Relaxed crystal structures

GaGe4Si3 (P-43m), no spin, relaxed in r2SCAN:
{"group": "P-43m", "cell": {"a": 5.584}, "sites": [["Ga", "1a", 0, 0, 0], ["Si", "3c", 0, 0.5, 0.5], ["Ge", "4e", 0.2522, 0.2522, 0.2522]]}

AlGe4Si5 (I-4), no spin, relaxed in r2SCAN:
{"group": "I-4", "cell": {"a": 8.818, "c": 5.576}, "sites": [["Al", "2a", 0, 0, 0], ["Ge", "8g", 0.204, 0.1025, 0.2588], ["Si", "8g", 0.4007, 0.1953, -0.0021], ["Si", "2c", 0, 0.5, 0.25]]}

GaGe3Si6 (I-4m2), no spin, relaxed in r2SCAN:
{"group": "I-4m2", "cell": {"a": 3.863, "c": 28.349}, "sites": [["Ga", "2a", 0, 0, 0], ["Ge", "4f", 0, 0.5, 0.0553], ["Si", "4e", 0, 0, 0.3953], ["Si", "4f", 0, 0.5, 0.6529], ["Si", "4e", 0, 0, 0.2004], ["Ge", "2c", 0, 0.5, 0.25]]}

GaGe3Si6 (I-4m2), relaxed in r2SCAN:
{"group": "I-4m2", "cell": {"a": 3.864, "c": 28.353}, "sites": [["Ga", "2a", 0, 0, 0], ["Ge", "4f", 0, 0.5, 0.0553], ["Si", "4e", 0, 0, 0.3953], ["Si", "4f", 0, 0.5, 0.6529], ["Si", "4e", 0, 0, 0.2004], ["Ge", "2c", 0, 0.5, 0.25]]}

GaGe3Si6 (I-4m2), relaxed in PBEsol:
{"group": "I-4m2", "cell": {"a": 3.858, "c": 28.327}, "sites": [["Ga", "2a", 0, 0, 0], ["Ge", "4f", 0, 0.5, 0.0551], ["Si", "4e", 0, 0, 0.3954], ["Si", "4f", 0, 0.5, 0.6528], ["Si", "4e", 0, 0, 0.2003], ["Ge", "2c", 0, 0.5, 0.25]]}

AlGe2Si5 (P-4m2), no spin, relaxed in r2SCAN:
{"group": "P-4m2", "cell": {"a": 3.844, "c": 11.516}, "sites": [["Al", "1a", 0, 0, 0], ["Ge", "2g", 0, 0.5, 0.141], ["Si", "2f", 0.5, 0.5, 0.2624], ["Si", "2g", 0, 0.5, 0.6183], ["Si", "1d", 0, 0, 0.5]]}

AlGe3Si6 (I-4m2), relaxed in r2SCAN:
{"group": "I-4m2", "cell": {"a": 3.864, "c": 28.539}, "sites": [["Al", "2a", 0, 0, 0], ["Ge", "4f", 0, 0.5, 0.0565], ["Si", "4e", 0, 0, 0.3946], ["Si", "4f", 0, 0.5, 0.6534], ["Si", "4e", 0, 0, 0.2006], ["Ge", "2c", 0, 0.5, 0.25]]}

InGe3Si6 (I-4m2), no spin, relaxed in r2SCAN:
{"group": "I-4m2", "cell": {"a": 3.886, "c": 29.204}, "sites": [["In", "2a", 0, 0, 0], ["Ge", "4f", 0, 0.5, 0.0621], ["Si", "4e", 0, 0, 0.3906], ["Si", "4f", 0, 0.5, 0.656], ["Si", "4e", 0, 0, 0.202], ["Ge", "2c", 0, 0.5, 0.25]]}

InGe3Si6 (I-4m2), relaxed in PBEsol:
{"group": "I-4m2", "cell": {"a": 3.879, "c": 29.15}, "sites": [["In", "2a", 0, 0, 0], ["Ge", "4f", 0, 0.5, 0.0618], ["Si", "4e", 0, 0, 0.3907], ["Si", "4f", 0, 0.5, 0.6559], ["Si", "4e", 0, 0, 0.202], ["Ge", "2c", 0, 0.5, 0.25]]}

AlGe3Si6 (Imm2), relaxed in r2SCAN:
{"group": "Imm2", "cell": {"a": 3.857, "b": 3.863, "c": 28.601}, "sites": [["Al", "2a", 0, 0, 0], ["Ge", "2b", 0, 0.5, 0.0563], ["Ge", "2a", 0, 0, 0.6073], ["Si", "2b", 0, 0.5, 0.657], ["Si", "2a", 0, 0, 0.2042], ["Si", "2b", 0, 0.5, 0.2517], ["Si", "2a", 0, 0, 0.7992], ["Si", "2b", 0, 0.5, 0.8466], ["Si", "2a", 0, 0, 0.3945], ["Ge", "2b", 0, 0.5, 0.4433]]}
